Relaxed surfaces of K2Cu3Se3 (P63/mcm)

Miller indices refer to the conventional cell with roughly a = 7.1 Å, c = 9.8 Å. A slab's termination, or an adsorbate's site, needn't be the most stable one. Unless it was free, the lattice is the bulk crystal's, which may come from another functional.

A (10-12) slab (18 Cu, 12 K and 18 Se atoms), relaxed in r2SCAN+rVV10:
48
Lattice="6.9587 0 0 0 15.6652 0 0 0 25.8521" pbc="T T F"
Se 2.393 2.065 7.993
Se 1.087 9.897 7.993
K 3.309 5.047 8.25
K 0.17 12.879 8.25
Cu 3.891 0.742 9.043
Cu 6.547 8.575 9.043
Se 6.08 0.11 9.096
Se 4.358 7.942 9.096
Cu 1.479 0.333 9.192
Cu 2 8.166 9.192
K 6.816 3.251 9.698
K 3.622 11.084 9.698
Cu 5.745 6.552 10.312
Cu 4.693 14.385 10.312
Se 1.1 6.359 10.378
Se 2.379 14.192 10.378
Cu 2.338 4.827 11.626
Se 4.641 4.909 11.613
Cu 1.142 12.66 11.626
Se 5.797 12.742 11.613
K 0.038 0.2 12.313
K 3.441 8.032 12.313
Se 1.124 3.353 12.926
Cu 5.754 3.353 12.926
Se 2.356 11.186 12.926
Cu 4.684 11.186 12.926
K 0.038 6.506 13.539
K 3.441 14.339 13.539
Se 4.641 1.797 14.239
Cu 2.338 1.878 14.226
Se 5.797 9.629 14.239
Cu 1.142 9.711 14.226
Cu 5.745 0.154 15.54
Se 1.1 0.347 15.474
Cu 4.693 7.986 15.54
Se 2.379 8.18 15.474
K 6.816 3.455 16.154
K 3.622 11.288 16.154
Cu 1.479 6.373 16.66
Cu 2 14.205 16.66
Cu 3.891 5.964 16.809
Se 6.08 6.596 16.757
Cu 6.547 13.796 16.809
Se 4.358 14.429 16.757
K 3.309 1.659 17.602
K 0.17 9.492 17.602
Se 2.393 4.641 17.859
Se 1.087 12.474 17.859

A (0001) slab (12 Cu, 8 K and 12 Se atoms), relaxed in r2SCAN+rVV10:
32
Lattice="6.9587 0 0 -3.4793 6.0264 0 0 0 35.5728" pbc="T T F"
K 0 4.018 8.032
Cu 4.667 0.012 10.269
Se -1.165 2.024 10.266
Cu 1.157 1.978 10.269
Se 2.309 4.006 10.266
Cu 4.614 4.036 10.269
Se -1.144 6.024 10.266
K 3.479 2.009 12.773
K 0 4.018 12.777
Cu 2.283 0 15.281
Se 4.615 0 15.281
Cu -1.142 1.977 15.281
Se 1.172 2.03 15.281
Se -2.308 3.997 15.281
Cu 2.338 4.049 15.281
K 3.479 2.009 17.786
K 0 4.018 17.786
Se 2.344 0 20.292
Cu 4.675 0 20.292
Se -1.172 2.03 20.292
Cu 1.142 1.977 20.292
Cu -2.338 4.049 20.292
Se 2.307 3.997 20.292
K 3.479 2.009 22.795
K 0 4.018 22.799
Se 4.624 0.003 25.307
Cu -1.135 1.991 25.304
Se 1.17 2.021 25.307
Cu 2.323 4.048 25.304
Se 4.645 4.003 25.307
Cu -1.188 6.014 25.304
K 3.479 2.009 27.541

A (20-23) slab (30 Cu, 20 K and 30 Se atoms), relaxed in r2SCAN+rVV10 with the first 36 atoms held:
80
Lattice="6.9587 0 0 3.4793 26.9697 0 0 0 28.6341" pbc="T T F"
Se 4.651 19.386 11.91
Cu 9.296 19.421 11.872
Cu 4.621 25.785 12.291
Se 9.266 25.82 12.252
K 6.959 2.039 12.454
Se 1.135 5.242 12.64
Cu 5.763 5.242 12.64
K 6.959 8.445 12.826
Se 5.787 11.633 13.028
Cu 8.1 11.668 12.99
Cu 5.817 18.032 13.409
Se 8.131 18.067 13.37
K 6.959 21.256 13.572
Se 5.823 24.459 13.758
Cu 8.154 24.459 13.758
K 3.479 0.692 13.944
Cu 2.338 3.916 14.108
Se 4.651 3.881 14.146
Se 2.307 10.315 14.488
Cu 4.621 10.28 14.527
K 3.479 13.504 14.69
Cu 2.284 16.707 14.876
Se 4.615 16.707 14.876
K 3.479 19.91 15.062
Cu 4.621 23.133 15.226
Se 9.266 23.098 15.264
Cu 5.817 2.528 15.644
Se 1.172 2.563 15.606
K 6.959 5.751 15.808
Cu 1.196 8.954 15.994
Se 5.823 8.954 15.994
K 6.959 12.157 16.18
Cu 5.817 15.381 16.344
Se 8.131 15.346 16.382
Se 5.787 21.78 16.724
Cu 8.1 21.745 16.762
Se 2.429 3.984 8.924
K 3.655 25.538 8.989
Se 4.592 22.524 9.094
Se 6.033 1.587 9.301
K 6.17 4.87 9.264
Cu 3.869 2.353 9.626
Cu 1.406 2.011 9.666
Se 5.822 14.671 10.133
K 6.816 17.667 10.077
Cu 3.169 21.28 10.343
Se 7.935 20.657 10.43
Cu 5.598 20.969 10.455
K 7.137 23.905 10.589
Cu 4.701 0.313 10.74
Se 2.373 0.163 10.809
Cu 2.803 5.193 10.894
K 3.568 9.796 11.286
Se 4.5 6.721 11.385
Cu 7.25 13.47 11.418
Se 2.488 12.865 11.512
Cu 4.819 13.152 11.533
K 3.354 16.124 11.729
K 7.084 25.041 16.905
Cu 2.14 1.044 17.101
Se 4.47 1.331 17.122
Cu 6.668 0.726 17.216
Se 2.459 7.475 17.249
K 3.391 4.4 17.348
Cu 4.155 9.003 17.741
Se 4.586 14.033 17.826
Cu 2.257 13.883 17.895
K 3.301 17.261 18.045
Cu 4.84 20.196 18.179
Se 9.462 20.509 18.204
Cu 7.269 19.885 18.291
Se 4.616 26.495 18.501
K 3.622 23.499 18.557
Cu 3.09 11.843 19.008
Cu 5.553 12.185 18.968
Se 7.884 12.609 19.333
K 7.747 9.326 19.37
Se 5.846 18.641 19.54
K 6.783 15.627 19.645
Se 4.53 10.212 19.71

A (11-23) slab (30 Cu, 20 K and 30 Se atoms), relaxed in r2SCAN+rVV10 with the first 27 atoms held:
80
Lattice="12.0528 0 0 6.0264 14.4596 0 0 0 27.4107" pbc="T T F"
Se 6.026 7.836 11.576
Se 10.023 7.81 11.601
Se 14.083 7.81 11.601
Cu 4.049 6.968 12.407
Cu 8.004 6.968 12.407
Cu 12.053 7.007 12.37
K 8.035 10.387 12.596
K 16.07 10.387 12.596
Cu 8.004 13.806 12.784
Cu 12.053 13.767 12.821
Cu 16.102 13.806 12.784
Se 6.026 12.938 13.616
Se 10.023 12.964 13.59
Se 14.083 12.964 13.59
K 4.018 1.901 13.799
K 8.035 1.901 13.799
Se 3.997 5.298 14.009
Se 8.056 5.298 14.009
Se 12.053 5.324 13.983
Cu 1.978 4.457 14.815
Cu 6.026 4.496 14.778
Cu 10.075 4.457 14.815
K 10.044 7.875 15.003
K 14.062 7.875 15.003
Cu 6.026 11.255 15.229
Cu 10.075 11.294 15.192
Cu 14.03 11.294 15.192
Se 12.053 1.83 7.596
K 7.902 13.558 8.12
K 16.203 13.558 8.12
Cu 1.967 2.423 8.705
Cu 10.085 2.423 8.705
Se 3.896 3.703 8.667
Se 8.157 3.703 8.667
K 3.902 7.077 8.965
K 8.151 7.077 8.965
Se 12.053 10.32 9.21
Se 8.06 10.468 9.244
Se 16.046 10.468 9.244
Cu 6.026 2.992 9.316
Cu 12.053 1.395 9.945
Cu 10.062 9.52 9.99
Cu 14.043 9.52 9.99
Cu 6.026 9.632 10.007
Cu 4.008 1.843 10.169
Cu 8.044 1.843 10.169
K 10.229 12.696 10.423
K 13.877 12.696 10.423
Se 2.028 0.904 11.073
Se 10.025 0.904 11.073
Se 6.026 0.968 11.113
K 2.048 4.384 11.451
K 10.005 4.384 11.451
Se 8.06 10.434 15.949
Se 16.046 10.434 15.949
Se 12.053 10.529 16.1
K 8.02 13.744 16.152
K 16.086 13.744 16.152
Se 2.006 2.723 16.354
Se 10.046 2.723 16.354
Se 6.026 2.8 16.4
Cu 4.026 1.887 17.257
Cu 8.026 1.887 17.257
Cu 12.053 1.989 17.328
Cu 4.085 8.647 17.458
Cu 7.968 8.647 17.458
Se 6.026 7.499 17.596
K 3.746 5.265 17.715
K 8.307 5.265 17.715
Cu 12.053 8.749 17.65
Cu 6.026 0.882 18.179
Se 9.997 8.056 18.355
Se 14.109 8.056 18.355
Cu 2.007 1.253 18.485
Cu 10.046 1.253 18.485
K 9.808 11.281 18.709
K 14.298 11.281 18.709
Se 3.98 0.137 18.91
Se 8.073 0.137 18.91
Se 12.053 0.215 18.937
